Relaxed structures from a DFT study of N at the Σ11 (113)[1-10] symmetric tilt grain boundary in bcc Mo

They can include metastable forms and reference structures, such as a clean host or a free molecule. Learned potentials proposed many of the starting structures, and made any amorphous part.

A periodic cell (Mo168N), relaxed in r2SCAN with the first 24 atoms held:
169
Lattice="6.6838 7.3892 0 -6.6838 7.3892 0 0 0 27.1508" pbc="T T T"
Mo -1.114 4.393 0.204
Mo 3.342 4.393 0.204
Mo -5.57 7.175 0.159
Mo -1.114 7.175 0.159
Mo 3.342 7.175 0.159
Mo 1.114 11.782 0.204
Mo -1.114 1.754 0.411
Mo -3.342 9.143 0.411
Mo 1.114 9.143 0.411
Mo -3.342 6.43 1.465
Mo 1.114 6.43 1.465
Mo 5.57 6.43 1.465
Mo -3.342 3.718 1.669
Mo 1.114 3.717 1.669
Mo -1.114 11.107 1.669
Mo -5.57 8.432 25.178
Mo -1.114 8.432 25.178
Mo 3.342 8.432 25.178
Mo 1.114 3.627 25.896
Mo -1.114 11.016 25.896
Mo 3.342 11.016 25.896
Mo -3.342 6.364 26.037
Mo 1.114 6.364 26.037
Mo 5.57 6.364 26.037
Mo -5.57 8.518 2.285
Mo -1.114 8.518 2.285
Mo 3.341 8.519 2.285
Mo -1.114 5.719 2.752
Mo 3.341 5.719 2.752
Mo 1.113 13.108 2.751
Mo -1.115 3.076 3.086
Mo -3.343 10.465 3.085
Mo 1.113 10.465 3.086
Mo -3.342 7.793 3.658
Mo 1.114 7.794 3.658
Mo 5.569 7.793 3.658
Mo -3.342 5.048 4.145
Mo 1.113 5.048 4.147
Mo -1.115 12.437 4.145
Mo 1.115 2.409 4.571
Mo -1.113 9.798 4.572
Mo 3.342 9.798 4.572
Mo -5.57 7.092 5.072
Mo -1.114 7.091 5.072
Mo 3.342 7.092 5.072
Mo -1.114 4.405 5.549
Mo 3.342 4.405 5.549
Mo 1.114 11.796 5.547
Mo -1.114 1.738 5.996
Mo -3.341 9.127 5.996
Mo 1.114 9.128 5.997
Mo -3.339 6.432 6.484
Mo 1.116 6.43 6.484
Mo 5.57 6.433 6.484
Mo -3.34 3.739 6.966
Mo 1.115 3.737 6.968
Mo -1.113 11.129 6.966
Mo -5.568 8.443 7.443
Mo -1.11 8.443 7.446
Mo 3.34 8.442 7.446
Mo -1.109 5.741 7.928
Mo 3.34 5.741 7.929
Mo 1.115 13.134 7.929
Mo -1.112 3.072 8.388
Mo -3.339 10.461 8.388
Mo 1.116 10.469 8.384
Mo -3.338 7.785 8.842
Mo 1.116 7.785 8.848
Mo 5.569 7.786 8.843
Mo -3.338 5.07 9.354
Mo 1.116 5.056 9.361
Mo -1.114 12.459 9.354
Mo 1.117 2.427 9.802
Mo -1.109 9.832 9.8
Mo 3.343 9.832 9.799
Mo -5.568 7.081 10.248
Mo -1.099 7.076 10.251
Mo 3.332 7.076 10.251
Mo -1.11 4.401 10.869
Mo 3.345 4.401 10.87
Mo 1.117 11.814 10.878
Mo -1.107 1.754 11.189
Mo -3.342 9.143 11.189
Mo 1.117 9.166 11.18
Mo -3.327 6.346 11.59
Mo 5.56 6.345 11.591
Mo 1.117 6.361 11.607
Mo -3.34 3.766 12.3
Mo 1.116 3.752 12.315
Mo -1.11 11.154 12.301
Mo -5.567 8.39 12.469
Mo -1.107 8.42 12.456
Mo 3.341 8.421 12.456
Mo -3.309 7.563 13.749
Mo 5.544 7.564 13.749
Mo -1.154 2.917 13.76
N 1.117 5.518 13.757
Mo -1.002 5.565 13.774
Mo 3.235 5.563 13.777
Mo 1.118 7.703 13.752
Mo -3.297 10.306 13.76
Mo 1.117 10.436 13.766
Mo 1.115 13.022 13.884
Mo -5.566 8.369 15.034
Mo -1.11 8.382 15.057
Mo 3.346 8.382 15.057
Mo -3.332 3.718 15.227
Mo 1.116 3.718 15.204
Mo -1.117 11.107 15.227
Mo -3.327 6.301 15.906
Mo 1.116 6.322 15.902
Mo 5.56 6.3 15.905
Mo -1.106 1.705 16.327
Mo -3.344 9.093 16.326
Mo 1.117 9.118 16.333
Mo 3.344 4.351 16.65
Mo 1.117 11.756 16.65
Mo -1.11 4.352 16.65
Mo -5.568 7.022 17.245
Mo -1.102 7.02 17.255
Mo 3.334 7.019 17.255
Mo 1.117 2.371 17.712
Mo -1.111 9.77 17.721
Mo 3.346 9.77 17.721
Mo -3.339 5.01 18.157
Mo 1.116 4.997 18.152
Mo -1.114 12.399 18.157
Mo -3.341 7.72 18.668
Mo 1.116 7.721 18.666
Mo 5.573 7.72 18.668
Mo -1.112 3.006 19.131
Mo -3.34 10.395 19.131
Mo 1.116 10.403 19.135
Mo -1.11 5.671 19.581
Mo 3.341 5.671 19.581
Mo 1.115 13.063 19.578
Mo -5.569 8.368 20.066
Mo -1.111 8.369 20.065
Mo 3.341 8.369 20.065
Mo 1.115 3.665 20.55
Mo -1.113 11.057 20.552
Mo 3.344 11.057 20.551
Mo -3.34 6.353 21.028
Mo 1.115 6.351 21.03
Mo 5.57 6.353 21.029
Mo -1.112 1.663 21.52
Mo -3.341 9.052 21.52
Mo 1.116 9.053 21.52
Mo -1.113 4.325 21.968
Mo 3.342 4.325 21.968
Mo 1.114 11.717 21.97
Mo -5.569 6.999 22.428
Mo -1.113 7 22.429
Mo 3.343 6.999 22.429
Mo 1.115 2.328 22.939
Mo -1.113 9.717 22.939
Mo 3.343 9.718 22.939
Mo -3.342 4.951 23.386
Mo 1.113 4.951 23.385
Mo -1.115 12.34 23.386
Mo -3.342 7.707 23.833
Mo 1.114 7.708 23.834
Mo 5.57 7.707 23.834
Mo -1.115 2.985 24.474
Mo -3.342 10.375 24.474
Mo 1.113 10.374 24.474
Mo -1.113 5.628 24.767
Mo 3.342 5.628 24.766
Mo 1.115 13.018 24.768

A periodic cell (Mo168N), relaxed in r2SCAN with the first 24 atoms held:
169
Lattice="6.6838 7.3892 0 -6.6838 7.3892 0 0 0 27.1508" pbc="T T T"
Mo -1.114 4.393 0.204
Mo 3.342 4.393 0.204
Mo -5.57 7.175 0.159
Mo -1.114 7.175 0.159
Mo 3.342 7.175 0.159
Mo 1.114 11.782 0.204
Mo -1.114 1.754 0.411
Mo -3.342 9.143 0.411
Mo 1.114 9.143 0.411
Mo -3.342 6.43 1.465
Mo 1.114 6.43 1.465
Mo 5.57 6.43 1.465
Mo -3.342 3.718 1.669
Mo 1.114 3.717 1.669
Mo -1.114 11.107 1.669
Mo -5.57 8.432 25.178
Mo -1.114 8.432 25.178
Mo 3.342 8.432 25.178
Mo 1.114 3.627 25.896
Mo -1.114 11.016 25.896
Mo 3.342 11.016 25.896
Mo -3.342 6.364 26.037
Mo 1.114 6.364 26.037
Mo 5.57 6.364 26.037
Mo -5.569 8.517 2.285
Mo -1.114 8.516 2.284
Mo 3.342 8.516 2.285
Mo 1.114 13.105 2.75
Mo -1.115 5.716 2.75
Mo 3.341 5.716 2.75
Mo -1.115 3.072 3.083
Mo -3.342 10.462 3.085
Mo 1.113 10.461 3.085
Mo -3.342 7.789 3.657
Mo 1.114 7.789 3.657
Mo 5.57 7.789 3.658
Mo -3.342 5.043 4.144
Mo 1.113 5.043 4.144
Mo -1.114 12.432 4.144
Mo 1.116 2.404 4.569
Mo -1.113 9.792 4.572
Mo 3.342 9.793 4.569
Mo -5.569 7.085 5.071
Mo -1.113 7.086 5.071
Mo 3.342 7.085 5.071
Mo -1.114 4.399 5.545
Mo 3.343 4.399 5.545
Mo 1.114 11.788 5.545
Mo -1.113 1.731 5.992
Mo -3.34 9.12 5.995
Mo 1.114 9.12 5.996
Mo -3.339 6.423 6.481
Mo 1.115 6.423 6.481
Mo 5.572 6.422 6.48
Mo -3.341 3.73 6.965
Mo 1.116 3.73 6.965
Mo -1.113 11.119 6.965
Mo -5.566 8.434 7.44
Mo -1.112 8.431 7.446
Mo 3.341 8.434 7.44
Mo -1.112 5.734 7.925
Mo 3.343 5.732 7.926
Mo 1.117 13.121 7.926
Mo -1.111 3.064 8.382
Mo -3.336 10.454 8.38
Mo 1.114 10.455 8.38
Mo -3.335 7.772 8.845
Mo 1.112 7.772 8.845
Mo 5.572 7.774 8.836
Mo -3.342 5.055 9.351
Mo 1.118 5.055 9.351
Mo -1.112 12.446 9.354
Mo 1.121 2.421 9.79
Mo -1.111 9.815 9.799
Mo 3.341 9.811 9.79
Mo -5.565 7.066 10.244
Mo 3.343 7.066 10.245
Mo -1.111 7.048 10.266
Mo -1.11 4.371 10.832
Mo 3.347 4.399 10.873
Mo 1.117 11.788 10.874
Mo -1.11 1.741 11.176
Mo -3.331 9.138 11.171
Mo 1.111 9.139 11.171
Mo -3.342 6.329 11.609
Mo 1.121 6.327 11.61
Mo 5.574 6.335 11.588
Mo -3.344 3.74 12.276
Mo 1.124 3.739 12.277
Mo -1.111 11.151 12.307
Mo -5.569 8.401 12.456
Mo -1.11 8.424 12.469
Mo 3.349 8.402 12.455
Mo -1.111 5.633 13.575
Mo -1.111 2.974 13.738
Mo -3.383 7.645 13.718
Mo 1.165 7.646 13.718
Mo 5.574 7.575 13.735
Mo -3.326 10.39 13.758
Mo 1.105 10.39 13.759
Mo 3.314 5.637 13.909
Mo 1.146 13.026 13.911
Mo -1.109 8.32 15.048
Mo -5.564 8.36 15.046
Mo 3.347 8.361 15.047
Mo 1.141 3.664 15.194
Mo -1.11 11.101 15.224
Mo 3.322 11.053 15.194
N -1.111 6.212 15.542
Mo -3.271 6.276 15.841
Mo 1.049 6.275 15.84
Mo 5.573 6.275 15.879
Mo -1.11 1.683 16.317
Mo -3.342 9.107 16.332
Mo 1.121 9.108 16.332
Mo -1.11 4.359 16.595
Mo 3.328 4.355 16.642
Mo 1.135 11.745 16.643
Mo -5.559 7.009 17.232
Mo 3.337 7.009 17.232
Mo -1.111 7.118 17.42
Mo 1.103 2.382 17.714
Mo -1.11 9.788 17.716
Mo 3.36 9.771 17.714
Mo -3.339 5.011 18.158
Mo 1.115 5.012 18.158
Mo -1.112 12.41 18.154
Mo -3.358 7.724 18.666
Mo 1.134 7.723 18.666
Mo 5.572 7.71 18.653
Mo -1.111 3.009 19.12
Mo -3.344 10.407 19.13
Mo 1.121 10.407 19.129
Mo -1.112 5.666 19.597
Mo 3.344 5.674 19.574
Mo 1.115 13.064 19.575
Mo -5.576 8.374 20.063
Mo -1.112 8.402 20.114
Mo 3.35 8.374 20.063
Mo 1.115 3.667 20.55
Mo -1.112 11.062 20.549
Mo 3.344 11.057 20.55
Mo -3.342 6.357 21.034
Mo 1.116 6.357 21.034
Mo 5.571 6.356 21.027
Mo -1.113 1.66 21.51
Mo -3.342 9.056 21.518
Mo 1.118 9.056 21.518
Mo -1.114 4.324 21.975
Mo 3.34 4.33 21.969
Mo 1.117 11.72 21.969
Mo -5.57 7.004 22.427
Mo -1.113 7.001 22.433
Mo 3.344 7.004 22.426
Mo 1.114 2.33 22.942
Mo 3.344 9.719 22.942
Mo -1.113 9.728 22.953
Mo -3.342 4.954 23.385
Mo 1.114 4.954 23.384
Mo -1.115 12.345 23.383
Mo -3.342 7.71 23.836
Mo 1.114 7.71 23.837
Mo 5.57 7.709 23.835
Mo -1.114 2.986 24.463
Mo -3.344 10.376 24.471
Mo 1.115 10.376 24.471
Mo -1.113 5.63 24.77
Mo 3.342 5.63 24.767
Mo 1.115 13.02 24.767

A periodic cell (Mo168N), relaxed in r2SCAN with the first 24 atoms held:
169
Lattice="6.6838 7.3892 0 -6.6838 7.3892 0 0 0 27.1508" pbc="T T T"
Mo -1.114 4.393 0.204
Mo 3.342 4.393 0.204
Mo -5.57 7.175 0.159
Mo -1.114 7.175 0.159
Mo 3.342 7.175 0.159
Mo 1.114 11.782 0.204
Mo -1.114 1.754 0.411
Mo -3.342 9.143 0.411
Mo 1.114 9.143 0.411
Mo -3.342 6.43 1.465
Mo 1.114 6.43 1.465
Mo 5.57 6.43 1.465
Mo -3.342 3.718 1.669
Mo 1.114 3.717 1.669
Mo -1.114 11.107 1.669
Mo -5.57 8.432 25.178
Mo -1.114 8.432 25.178
Mo 3.342 8.432 25.178
Mo 1.114 3.627 25.896
Mo -1.114 11.016 25.896
Mo 3.342 11.016 25.896
Mo -3.342 6.364 26.037
Mo 1.114 6.364 26.037
Mo 5.57 6.364 26.037
Mo -5.57 8.52 2.285
Mo -1.114 8.521 2.283
Mo 3.343 8.52 2.285
Mo -1.114 5.721 2.749
Mo 3.341 5.721 2.752
Mo 1.113 13.11 2.752
Mo -1.115 3.079 3.095
Mo -3.344 10.468 3.088
Mo 1.115 10.468 3.088
Mo -3.342 7.798 3.656
Mo 1.114 7.798 3.656
Mo 5.57 7.796 3.658
Mo -3.342 5.052 4.147
Mo 1.113 5.052 4.148
Mo -1.115 12.442 4.149
Mo 1.114 2.412 4.57
Mo -1.113 9.808 4.561
Mo 3.343 9.801 4.57
Mo -5.57 7.097 5.074
Mo -1.114 7.095 5.068
Mo 3.343 7.097 5.074
Mo -1.114 4.406 5.542
Mo 3.34 4.411 5.55
Mo 1.116 11.8 5.55
Mo -1.114 1.737 6.005
Mo -3.344 9.132 5.998
Mo 1.116 9.133 5.999
Mo -3.341 6.439 6.48
Mo 1.115 6.439 6.48
Mo 5.571 6.437 6.486
Mo -3.341 3.741 6.969
Mo 1.115 3.741 6.968
Mo -1.113 11.134 6.969
Mo -5.576 8.45 7.446
Mo 3.349 8.449 7.446
Mo -1.114 8.476 7.402
Mo -1.112 5.738 7.914
Mo 3.343 5.747 7.934
Mo 1.115 13.136 7.934
Mo -1.112 3.077 8.398
Mo -3.345 10.474 8.39
Mo 1.121 10.474 8.39
Mo -3.356 7.792 8.847
Mo 1.131 7.792 8.848
Mo 5.571 7.779 8.856
Mo -3.339 5.073 9.355
Mo 1.114 5.074 9.356
Mo -1.113 12.471 9.357
Mo 1.103 2.446 9.804
Mo 3.357 9.835 9.804
Mo -1.112 9.852 9.809
Mo -1.112 7.175 10.097
Mo -5.56 7.071 10.266
Mo 3.336 7.07 10.266
Mo -1.111 4.408 10.924
Mo 3.328 4.414 10.887
Mo 1.133 11.803 10.887
Mo -1.111 1.733 11.197
Mo -3.341 9.158 11.184
Mo 1.119 9.159 11.183
Mo 5.572 6.323 11.611
Mo -3.276 6.321 11.662
Mo 1.053 6.321 11.664
N -1.112 6.258 11.972
Mo 1.144 3.704 12.33
Mo 3.317 11.093 12.329
Mo -1.112 11.153 12.304
Mo -5.567 8.397 12.459
Mo -1.11 8.364 12.472
Mo 3.346 8.398 12.459
Mo -1.111 2.977 13.777
Mo 3.309 5.63 13.766
Mo -3.392 7.644 13.784
Mo 1.174 7.644 13.785
Mo 5.575 7.573 13.759
Mo -3.327 10.389 13.768
Mo 1.105 10.389 13.767
Mo 1.15 13.019 13.757
Mo -1.111 5.637 13.933
Mo -1.109 8.382 15.047
Mo -5.572 8.377 15.052
Mo 3.356 8.377 15.053
Mo -3.337 3.703 15.243
Mo 1.116 3.703 15.244
Mo -1.11 11.102 15.22
Mo -3.34 6.285 15.888
Mo 1.119 6.284 15.887
Mo 5.574 6.29 15.902
Mo -1.111 1.693 16.34
Mo -3.335 9.091 16.343
Mo 1.114 9.091 16.343
Mo 3.347 4.346 16.65
Mo 1.117 11.735 16.649
Mo -1.11 4.324 16.686
Mo -1.111 6.994 17.241
Mo -5.565 7.009 17.251
Mo 3.343 7.008 17.25
Mo 1.12 2.363 17.729
Mo -1.11 9.753 17.72
Mo 3.344 9.752 17.729
Mo -3.342 4.997 18.161
Mo 1.117 4.997 18.162
Mo -1.112 12.388 18.155
Mo -3.337 7.708 18.666
Mo 1.114 7.707 18.666
Mo 5.572 7.708 18.672
Mo -1.112 2.999 19.137
Mo -3.336 10.39 19.137
Mo 1.114 10.39 19.137
Mo -1.112 5.665 19.584
Mo 3.344 5.662 19.58
Mo 1.115 13.052 19.58
Mo -5.567 8.361 20.068
Mo -1.112 8.359 20.065
Mo 3.342 8.36 20.068
Mo 1.117 3.66 20.553
Mo -1.112 11.048 20.552
Mo 3.343 11.049 20.553
Mo -3.34 6.344 21.031
Mo 1.115 6.345 21.032
Mo 5.571 6.344 21.031
Mo -1.112 1.657 21.523
Mo -3.34 9.045 21.519
Mo 1.115 9.046 21.519
Mo -1.113 4.32 21.972
Mo 3.343 4.32 21.972
Mo 1.114 11.71 21.972
Mo -5.569 6.994 22.429
Mo -1.113 6.995 22.43
Mo 3.343 6.994 22.429
Mo 1.115 2.324 22.941
Mo -1.113 9.712 22.939
Mo 3.343 9.713 22.941
Mo -3.342 4.947 23.387
Mo 1.114 4.947 23.387
Mo -1.115 12.336 23.387
Mo -3.342 7.704 23.835
Mo 1.115 7.704 23.835
Mo 5.57 7.703 23.834
Mo -1.114 2.982 24.476
Mo -3.342 10.371 24.474
Mo 1.114 10.371 24.474
Mo -1.113 5.627 24.768
Mo 3.343 5.626 24.768
Mo 1.115 13.016 24.768

A periodic cell (Mo168N), relaxed in r2SCAN with the first 24 atoms held:
169
Lattice="6.6838 7.3892 0 -6.6838 7.3892 0 0 0 27.1508" pbc="T T T"
Mo -1.114 4.393 0.204
Mo 3.342 4.393 0.204
Mo -5.57 7.175 0.159
Mo -1.114 7.175 0.159
Mo 3.342 7.175 0.159
Mo 1.114 11.782 0.204
Mo -1.114 1.754 0.411
Mo -3.342 9.143 0.411
Mo 1.114 9.143 0.411
Mo -3.342 6.43 1.465
Mo 1.114 6.43 1.465
Mo 5.57 6.43 1.465
Mo -3.342 3.718 1.669
Mo 1.114 3.717 1.669
Mo -1.114 11.107 1.669
Mo -5.57 8.432 25.178
Mo -1.114 8.432 25.178
Mo 3.342 8.432 25.178
Mo 1.114 3.627 25.896
Mo -1.114 11.016 25.896
Mo 3.342 11.016 25.896
Mo -3.342 6.364 26.037
Mo 1.114 6.364 26.037
Mo 5.57 6.364 26.037
Mo -5.569 8.525 2.284
Mo -1.113 8.525 2.282
Mo 3.343 8.526 2.283
Mo -1.113 5.728 2.751
Mo 3.341 5.728 2.751
Mo 1.115 13.117 2.751
Mo -1.113 3.086 3.089
Mo -3.341 10.476 3.087
Mo 1.114 10.476 3.087
Mo -3.34 7.808 3.655
Mo 1.116 7.807 3.655
Mo 5.572 7.807 3.655
Mo -3.34 5.065 4.146
Mo 1.116 5.064 4.148
Mo -1.112 12.453 4.146
Mo 1.118 2.427 4.569
Mo -1.109 9.815 4.57
Mo 3.345 9.816 4.571
Mo -5.567 7.113 5.073
Mo -1.11 7.112 5.073
Mo 3.347 7.113 5.073
Mo -1.11 4.429 5.547
Mo 3.346 4.428 5.549
Mo 1.116 11.818 5.547
Mo -1.11 1.764 5.998
Mo -3.339 9.152 5.994
Mo 1.119 9.151 5.996
Mo -3.336 6.458 6.482
Mo 1.12 6.459 6.483
Mo 5.574 6.458 6.482
Mo -3.336 3.769 6.966
Mo 1.119 3.768 6.969
Mo -1.109 11.157 6.964
Mo -5.564 8.475 7.438
Mo -1.107 8.474 7.44
Mo 3.347 8.474 7.442
Mo -1.106 5.776 7.937
Mo 3.348 5.776 7.929
Mo 1.118 13.165 7.926
Mo -1.105 3.11 8.39
Mo -3.335 10.497 8.387
Mo 1.123 10.499 8.382
Mo -3.332 7.826 8.843
Mo 1.122 7.823 8.85
Mo 5.576 7.824 8.846
Mo -3.336 5.109 9.352
Mo 1.12 5.112 9.354
Mo -1.108 12.496 9.352
Mo 1.122 2.477 9.803
Mo -1.105 9.867 9.79
Mo 3.352 9.872 9.799
Mo -5.57 7.127 10.247
Mo -1.105 7.122 10.257
Mo 3.352 7.124 10.253
Mo -1.104 4.448 10.872
Mo 3.358 4.446 10.874
Mo 1.116 11.843 10.87
Mo -1.104 1.816 11.208
Mo -3.326 9.18 11.183
Mo 1.128 9.198 11.174
Mo -3.369 6.402 11.581
Mo 1.145 6.402 11.624
Mo 5.576 6.386 11.593
Mo -3.34 3.809 12.303
Mo 1.169 3.787 12.257
Mo -1.096 11.214 12.3
Mo -5.565 8.467 12.47
Mo -1.096 8.52 12.467
Mo 3.365 8.477 12.465
Mo -1.104 5.837 13.305
Mo 5.574 7.622 13.732
Mo 1.151 7.715 13.746
Mo -1.103 3.064 13.807
Mo -3.329 7.61 13.752
Mo -3.304 10.396 13.768
Mo 1.123 10.436 13.761
Mo 3.342 5.66 13.911
Mo 1.117 13.048 13.94
N -0.249 4.808 14.817
Mo -5.56 8.314 15.039
Mo 3.349 8.373 15.049
Mo -1.108 8.348 15.064
Mo -1.108 11.073 15.239
Mo 3.289 11.085 15.233
Mo 1.273 3.535 15.277
Mo 1.016 6.222 15.798
Mo -3.348 6.287 15.911
Mo 5.561 6.274 15.868
Mo -1.114 1.659 16.339
Mo -3.303 9.042 16.35
Mo 1.113 9.076 16.34
Mo -1.135 4.348 16.619
Mo 3.355 4.328 16.669
Mo 1.104 11.718 16.665
Mo -5.566 6.988 17.249
Mo 3.319 6.986 17.22
Mo -1.123 7.023 17.296
Mo 1.106 2.342 17.732
Mo -1.111 9.745 17.738
Mo 3.344 9.747 17.727
Mo -3.354 4.992 18.171
Mo 1.113 4.983 18.157
Mo -1.117 12.387 18.156
Mo 1.117 7.687 18.648
Mo -3.348 7.7 18.687
Mo 5.558 7.691 18.665
Mo -1.121 2.985 19.135
Mo -3.343 10.379 19.135
Mo 1.112 10.378 19.138
Mo -1.115 5.645 19.584
Mo 3.337 5.656 19.576
Mo 1.104 13.043 19.587
Mo 3.339 8.347 20.059
Mo -5.576 8.351 20.072
Mo -1.114 8.356 20.081
Mo 1.113 3.653 20.553
Mo -1.118 11.043 20.554
Mo 3.337 11.041 20.555
Mo -3.345 6.335 21.037
Mo 1.112 6.335 21.028
Mo 5.565 6.337 21.031
Mo -1.115 1.649 21.515
Mo -3.344 9.041 21.524
Mo 1.112 9.035 21.513
Mo -1.115 4.313 21.973
Mo 3.337 4.315 21.972
Mo 1.112 11.703 21.975
Mo -5.572 6.99 22.431
Mo -1.117 6.987 22.43
Mo 3.339 6.991 22.427
Mo 1.111 2.32 22.942
Mo -1.115 9.71 22.944
Mo 3.342 9.706 22.936
Mo -3.345 4.942 23.388
Mo 1.112 4.945 23.385
Mo -1.117 12.334 23.386
Mo -3.342 7.701 23.835
Mo 1.113 7.701 23.834
Mo 5.568 7.701 23.836
Mo -1.116 2.979 24.471
Mo -3.344 10.37 24.475
Mo 1.113 10.368 24.472
Mo -1.114 5.625 24.77
Mo 3.341 5.625 24.767
Mo 1.115 13.013 24.77

A periodic cell (Mo168N), relaxed in r2SCAN with the first 24 atoms held:
169
Lattice="6.6838 7.3892 0 -6.6838 7.3892 0 0 0 27.1508" pbc="T T T"
Mo -1.114 4.393 0.204
Mo 3.342 4.393 0.204
Mo -5.57 7.175 0.159
Mo -1.114 7.175 0.159
Mo 3.342 7.175 0.159
Mo 1.114 11.782 0.204
Mo -1.114 1.754 0.411
Mo -3.342 9.143 0.411
Mo 1.114 9.143 0.411
Mo -3.342 6.43 1.465
Mo 1.114 6.43 1.465
Mo 5.57 6.43 1.465
Mo -3.342 3.718 1.669
Mo 1.114 3.717 1.669
Mo -1.114 11.107 1.669
Mo -5.57 8.432 25.178
Mo -1.114 8.432 25.178
Mo 3.342 8.432 25.178
Mo 1.114 3.627 25.896
Mo -1.114 11.016 25.896
Mo 3.342 11.016 25.896
Mo -3.342 6.364 26.037
Mo 1.114 6.364 26.037
Mo 5.57 6.364 26.037
Mo -5.571 8.518 2.284
Mo -1.114 8.517 2.284
Mo 3.341 8.516 2.286
Mo -1.115 5.717 2.749
Mo 1.113 13.105 2.748
Mo 3.34 5.716 2.751
Mo -1.118 3.072 3.087
Mo -3.344 10.463 3.083
Mo 1.112 10.462 3.086
Mo -3.342 7.791 3.656
Mo 1.113 7.79 3.658
Mo 5.568 7.79 3.656
Mo -3.345 5.043 4.143
Mo 1.112 5.044 4.146
Mo -1.116 12.433 4.145
Mo 1.112 2.404 4.567
Mo -1.115 9.794 4.567
Mo 3.341 9.791 4.574
Mo -5.572 7.086 5.068
Mo -1.117 7.084 5.071
Mo 3.339 7.087 5.073
Mo -1.115 4.398 5.543
Mo 3.338 4.399 5.546
Mo 1.112 11.787 5.542
Mo -1.115 1.73 5.997
Mo -3.344 9.122 5.989
Mo 1.111 9.116 6
Mo -3.343 6.421 6.474
Mo 1.111 6.422 6.484
Mo 5.565 6.424 6.479
Mo -3.348 3.73 6.962
Mo 1.114 3.732 6.965
Mo -1.118 11.12 6.963
Mo -5.575 8.435 7.435
Mo -1.114 8.437 7.432
Mo 3.337 8.431 7.449
Mo -1.114 5.723 7.927
Mo 3.337 5.735 7.931
Mo 1.105 13.121 7.919
Mo -1.121 3.061 8.38
Mo -3.342 10.454 8.384
Mo 1.112 10.454 8.381
Mo -3.343 7.777 8.822
Mo 5.557 7.771 8.837
Mo 1.115 7.765 8.862
Mo -3.353 5.062 9.338
Mo 1.112 5.053 9.355
Mo -1.118 12.457 9.351
Mo 1.109 2.416 9.786
Mo -1.109 9.822 9.79
Mo 3.34 9.823 9.795
Mo -5.567 7.059 10.232
Mo -1.119 7.086 10.214
Mo 3.318 7.054 10.271
Mo -1.134 4.406 10.908
Mo 3.359 4.395 10.866
Mo 1.103 11.791 10.88
Mo -1.115 1.723 11.171
Mo -3.296 9.102 11.163
Mo 1.112 9.141 11.175
Mo -3.35 6.339 11.58
Mo 5.563 6.331 11.601
Mo 1.022 6.271 11.695
Mo 1.29 3.567 12.264
Mo -1.107 11.143 12.313
Mo 3.281 11.142 12.31
Mo -5.56 8.339 12.449
Mo 3.346 8.411 12.449
Mo -1.107 8.399 12.452
N -0.232 4.832 12.694
Mo -1.093 3.067 13.714
Mo -3.334 7.6 13.737
Mo 5.572 7.618 13.74
Mo 1.149 7.72 13.745
Mo -3.298 10.394 13.776
Mo 1.122 10.431 13.782
Mo 3.346 5.666 13.953
Mo 1.132 13.058 13.954
Mo -1.112 5.817 14.223
Mo -5.568 8.429 15.026
Mo 3.369 8.438 15.035
Mo -1.097 8.456 15.052
Mo -3.327 3.752 15.236
Mo 1.159 3.731 15.279
Mo -1.093 11.135 15.251
Mo -3.362 6.342 15.911
Mo 1.139 6.343 15.864
Mo 5.575 6.323 15.879
Mo -1.104 1.745 16.308
Mo -3.333 9.113 16.33
Mo 1.133 9.132 16.344
Mo -1.103 4.383 16.657
Mo 3.356 4.371 16.668
Mo 1.118 11.766 16.673
Mo -5.569 7.05 17.242
Mo 3.352 7.048 17.238
Mo -1.106 7.053 17.259
Mo 1.121 2.397 17.72
Mo -1.104 9.782 17.738
Mo 3.357 9.79 17.724
Mo -3.336 5.033 18.161
Mo 1.121 5.036 18.162
Mo -1.108 12.423 18.159
Mo -3.337 7.742 18.668
Mo 1.126 7.739 18.661
Mo 5.577 7.738 18.658
Mo -1.105 3.028 19.128
Mo -3.336 10.416 19.132
Mo 1.123 10.42 19.139
Mo -1.106 5.693 19.578
Mo 3.349 5.692 19.58
Mo 1.118 13.082 19.581
Mo -5.566 8.387 20.07
Mo -1.107 8.389 20.076
Mo 3.349 8.386 20.068
Mo 1.12 3.684 20.55
Mo -1.108 11.074 20.555
Mo 3.348 11.074 20.554
Mo -3.338 6.366 21.031
Mo 1.12 6.368 21.031
Mo 5.574 6.367 21.029
Mo -1.109 1.677 21.515
Mo -3.337 9.066 21.521
Mo 1.12 9.065 21.52
Mo -1.11 4.339 21.971
Mo 3.345 4.339 21.97
Mo 1.118 11.729 21.973
Mo -5.567 7.013 22.427
Mo -1.11 7.01 22.429
Mo 3.347 7.012 22.427
Mo 1.118 2.338 22.944
Mo -1.11 9.727 22.945
Mo 3.346 9.727 22.942
Mo -3.341 4.96 23.387
Mo 1.117 4.96 23.385
Mo -1.112 12.35 23.387
Mo -3.34 7.714 23.836
Mo 1.116 7.715 23.836
Mo 5.572 7.714 23.836
Mo -1.113 2.99 24.471
Mo -3.341 10.379 24.474
Mo 1.115 10.379 24.473
Mo -1.111 5.633 24.768
Mo 3.344 5.633 24.768
Mo 1.116 13.022 24.768
